Relaxed surfaces of AsSbLi4Cu2S8 (P-4)

Miller indices refer to the conventional cell with roughly a = 5.6 Å, c = 10.4 Å. A slab's termination, or an adsorbate's site, needn't be the most stable one. Unless it was free, the lattice is the bulk crystal's, which may come from another functional.

A (101) slab (6 As, 12 Cu, 24 Li, 48 S and 6 Sb atoms), relaxed in r2SCAN with the first 42 atoms held:
96
Lattice="11.1395 0 0 0 11.8351 0 0 0 29.0233" pbc="T T F"
S 4.188 3.929 11.401
S 9.758 3.929 11.401
Li 0 1.986 12.054
Li 5.57 1.986 12.054
Li 2.785 7.903 12.054
Li 8.355 7.903 12.054
S 4.079 0.094 12.611
S 9.649 0.094 12.611
S 1.223 6.097 12.747
S 6.793 6.097 12.747
Li 0 10.143 13.249
Li 5.57 10.143 13.249
Li 2.785 4.353 13.317
Li 8.355 4.353 13.317
S 1.381 2.526 14.032
S 6.951 2.526 14.032
S 4.246 8.287 14.029
S 9.816 8.287 14.029
Sb 2.785 0.675 14.512
Sb 8.355 0.675 14.512
As 0 6.593 14.512
As 5.57 6.593 14.512
S 4.347 4.852 15.083
S 9.917 4.852 15.083
S 1.491 10.608 15.088
S 7.06 10.608 15.088
Cu 2.785 8.812 15.695
Cu 8.355 8.812 15.695
Cu 0 3.063 15.785
Cu 5.57 3.063 15.785
S 1.323 7.136 16.187
S 6.893 7.136 16.187
S 4.188 1.308 16.316
S 9.758 1.308 16.316
Li 2.785 5.282 16.969
Li 8.355 5.282 16.969
Li 0 11.2 16.969
Li 5.57 11.2 16.969
S 4.079 9.308 17.525
S 9.649 9.308 17.525
S 1.223 3.476 17.662
S 6.793 3.476 17.662
S 3.96 2.708 7.592
S 9.547 2.999 7.696
S 6.533 8.89 7.746
S 1.165 8.876 7.764
Li 10.683 5.012 8.128
Li 2.244 10.941 8.218
Li 5.531 1.116 8.404
Li 2.766 7.216 8.49
Li 10.693 1.181 8.7
Li 7.958 7.309 8.69
S 9.737 10.839 9.018
S 6.871 5.214 9.083
S 1.566 5.248 9.199
S 4.316 11.07 9.252
Sb 2.874 3.27 9.528
As 11.108 9.233 9.537
Sb 8.261 3.409 9.614
As 5.567 9.271 9.582
S 9.933 7.394 10.022
S 1.461 1.392 10.102
S 7.086 1.425 10.173
S 4.323 7.55 10.217
Cu 8.393 11.434 10.749
Cu 0.012 5.66 10.885
Cu 5.556 5.719 10.871
Cu 2.721 11.439 10.858
S 1.278 9.736 11.26
S 6.918 9.761 11.272
Li 8.384 1.769 18.211
Li 0.059 7.589 18.243
Li 5.605 7.564 18.153
Li 2.837 1.803 18.304
S 4.253 5.741 18.921
S 9.847 5.709 18.877
S 1.435 11.766 18.853
S 6.988 11.786 18.873
As 0.039 4.004 19.446
As 5.519 3.973 19.421
Sb 2.752 9.866 19.426
Sb 8.422 9.949 19.459
S 9.926 2.238 20.017
S 7.1 8.023 20.045
Cu 5.236 0.362 20.124
Cu 8.086 6.03 20.1
Cu 2.433 6.086 20.091
Cu 10.834 0.234 20.152
S 4.286 2.328 20.172
S 1.456 8.042 20.189
S 1.248 4.498 21.125
S 6.702 4.654 21.165
S 4.075 10.63 21.249
S 9.679 10.572 21.304
Li 8.247 2.953 21.416
Li 5.423 8.755 21.461

A (101) slab (3 As, 6 Cu, 12 Li, 24 S and 3 Sb atoms), relaxed in r2SCAN with the first 22 atoms held:
48
Lattice="5.5698 0 0 0 11.8351 0 0 0 29.5798" pbc="T T F"
S 4.188 3.929 11.401
Li 0 1.986 12.054
Li 2.785 7.903 12.054
S 4.079 0.094 12.611
S 1.223 6.097 12.747
Li 0 10.143 13.249
Li 2.785 4.353 13.317
S 1.381 2.526 14.032
S 4.246 8.287 14.029
Sb 2.785 0.675 14.512
As 0 6.593 14.512
S 4.347 4.852 15.083
S 1.491 10.608 15.088
Cu 2.785 8.812 15.695
Cu 0 3.063 15.785
S 1.323 7.136 16.187
S 4.188 1.308 16.316
Li 2.785 5.282 16.969
Li 0 11.2 16.969
S 4.079 9.308 17.525
S 1.223 3.476 17.662
Li 0 7.521 18.163
S 1.08 8.919 7.796
Li 1.972 11.035 8.482
Li 2.47 7.113 8.629
Li 5.116 1.391 8.963
S 1.38 5.052 9.03
S 4.243 11.01 9.158
Sb 3.03 3.368 9.351
As 5.495 9.205 9.592
S 1.572 1.441 10.004
S 4.339 7.421 10.134
Cu 0.061 5.611 10.834
Cu 2.743 11.485 10.87
S 1.292 9.759 11.251
Li 2.859 1.812 18.318
S 4.162 5.626 18.81
S 1.437 11.798 18.882
As 5.512 4.005 19.386
Sb 2.814 9.925 19.441
S 1.674 7.948 20.051
Cu 5.259 0.376 20.159
S 4.309 2.343 20.177
Cu 2.944 6.051 20.668
S 4.213 10.526 21.236
S 0.957 4.977 21.353
Li 5.397 8.378 21.501
S 4.921 6.069 22.085

A (112) slab (4 As, 8 Cu, 16 Li, 32 S and 4 Sb atoms), relaxed in r2SCAN with the first 24 atoms held:
64
Lattice="7.8768 0 0 0 13.0802 0 0 0 26.8227" pbc="T T F"
Cu 1.969 9.159 11.136
Li 5.908 9.177 11.15
Li 5.908 2.753 11.237
Li 0 5.965 11.193
As 3.938 5.965 11.193
Li 0 12.505 11.193
Sb 3.938 12.505 11.193
Cu 1.969 2.771 11.251
S 4.009 5.893 13.394
S 1.907 9.057 13.428
S 1.8 2.624 13.518
S 6.076 2.539 13.631
S 5.969 8.963 13.552
S 4.016 12.48 13.564
S 7.806 5.69 13.664
S 7.8 12.406 13.662
As 0 3.593 14.338
Li 3.938 3.593 14.338
Li 1.969 6.805 14.294
Cu 5.908 6.787 14.28
Sb 0 10.134 14.338
Li 3.938 10.134 14.338
Li 1.969 0.381 14.381
Cu 5.908 0.4 14.395
S 1.738 0.888 7.043
S 7.223 3.969 7.035
S 1.637 7.639 6.994
Li 1.262 5.321 7.08
S 7.626 10.472 7.201
S 5.743 0.653 7.314
S 6.016 7.329 7.256
Sb 7.682 1.829 7.951
As 7.77 8.423 7.989
Li 1.622 11.766 7.967
Li 3.695 1.923 8.122
Li 3.75 7.547 8.139
S 3.114 4.442 8.334
Cu 6.141 5.365 8.333
Cu 6.304 11.807 8.264
S 2.225 4.713 10.158
S 0.052 8.271 10.225
S 0.032 1.821 10.357
S 2.042 11.331 10.357
S 5.852 11.385 10.36
S 5.771 4.997 10.458
S 3.833 8.039 10.497
S 3.869 1.694 10.57
S 0.104 3.515 16.539
S 5.739 6.662 16.581
S 5.726 0.238 16.65
S 2.007 6.65 16.7
S 0.086 10.112 16.734
S 2.1 0.189 16.79
S 3.942 3.304 16.824
Cu 2.113 4.463 16.842
S 3.948 9.889 16.8
Cu 2.113 11.086 16.922
Li 7.81 7.718 17.005
Li 7.851 1.21 17.179
Li 5.911 4.448 17.268
Li 5.828 11.109 17.4
As 3.945 1.196 17.625
Sb 3.91 7.683 17.824
S 4.089 1.089 19.677

A (001) slab (2 As, 4 Cu, 8 Li, 16 S and 2 Sb atoms), relaxed in r2SCAN with the first 12 atoms held:
32
Lattice="7.8768 0 0 0 7.8768 0 0 0 24.7454" pbc="T T F"
S 1.8 0.071 10.945
S 2.138 3.867 10.945
S 5.739 4.009 10.945
S 6.076 7.806 10.945
Cu 1.969 1.969 12.193
Li 5.908 1.969 12.216
Li 1.969 5.908 12.216
Cu 5.908 5.908 12.193
S 3.861 1.907 13.492
S 0.077 2.031 13.492
S 7.8 5.846 13.492
S 4.016 5.969 13.492
Li 1.969 1.969 7.673
Cu 1.969 5.908 8.216
S 4.049 5.644 8.316
S 7.766 6.171 8.316
S 7.688 1.793 8.391
S 4.127 2.146 8.391
Li 7.81 3.955 9.648
Li 4.005 7.86 9.648
As 7.851 0.055 9.666
As 3.964 3.883 9.666
Li 3.744 3.943 14.899
Sb 0.119 3.954 14.907
Li 0.194 7.873 14.899
Sb 3.819 7.862 14.907
S 5.908 4.037 16.23
S 5.908 7.778 16.23
S 1.829 3.973 16.408
S 2.109 7.842 16.408
Cu 5.908 1.969 16.554
Li 5.908 5.908 17.565

A (100) slab (2 As, 4 Cu, 8 Li, 16 S and 2 Sb atoms), relaxed in r2SCAN with the first 12 atoms held:
32
Lattice="5.5698 0 0 0 10.4426 0 0 0 25.3614" pbc="T T F"
Li 2.785 0 11.248
Li 0 2.538 11.248
Sb 2.785 5.221 11.248
Cu 0 7.927 11.248
S 4.188 6.629 12.542
S 1.491 3.814 12.652
S 1.223 9.175 12.71
S 4.246 1.268 12.81
As 0 0 14.033
Cu 2.785 2.515 14.033
Li 0 5.221 14.033
Li 2.785 7.905 14.033
S 1.066 9.126 7.073
S 4.355 1.298 7.192
As 5.557 10.395 8.364
Li 2.602 8.224 8.558
Cu 3.049 1.998 8.8
Li 0.318 4.746 8.768
S 1.254 1.233 9.743
S 3.987 3.777 9.746
S 4.33 9.188 9.815
S 1.356 6.573 9.905
S 1.387 1.133 15.309
S 4.054 3.874 15.409
S 1.451 6.649 15.487
S 4.378 9.2 15.457
Cu 5.219 7.42 16.446
Li 2.088 9.348 16.364
Li 0.166 2.777 16.678
Sb 2.769 5.207 16.96
S 3.988 6.801 18.151
S 1.516 3.837 18.282
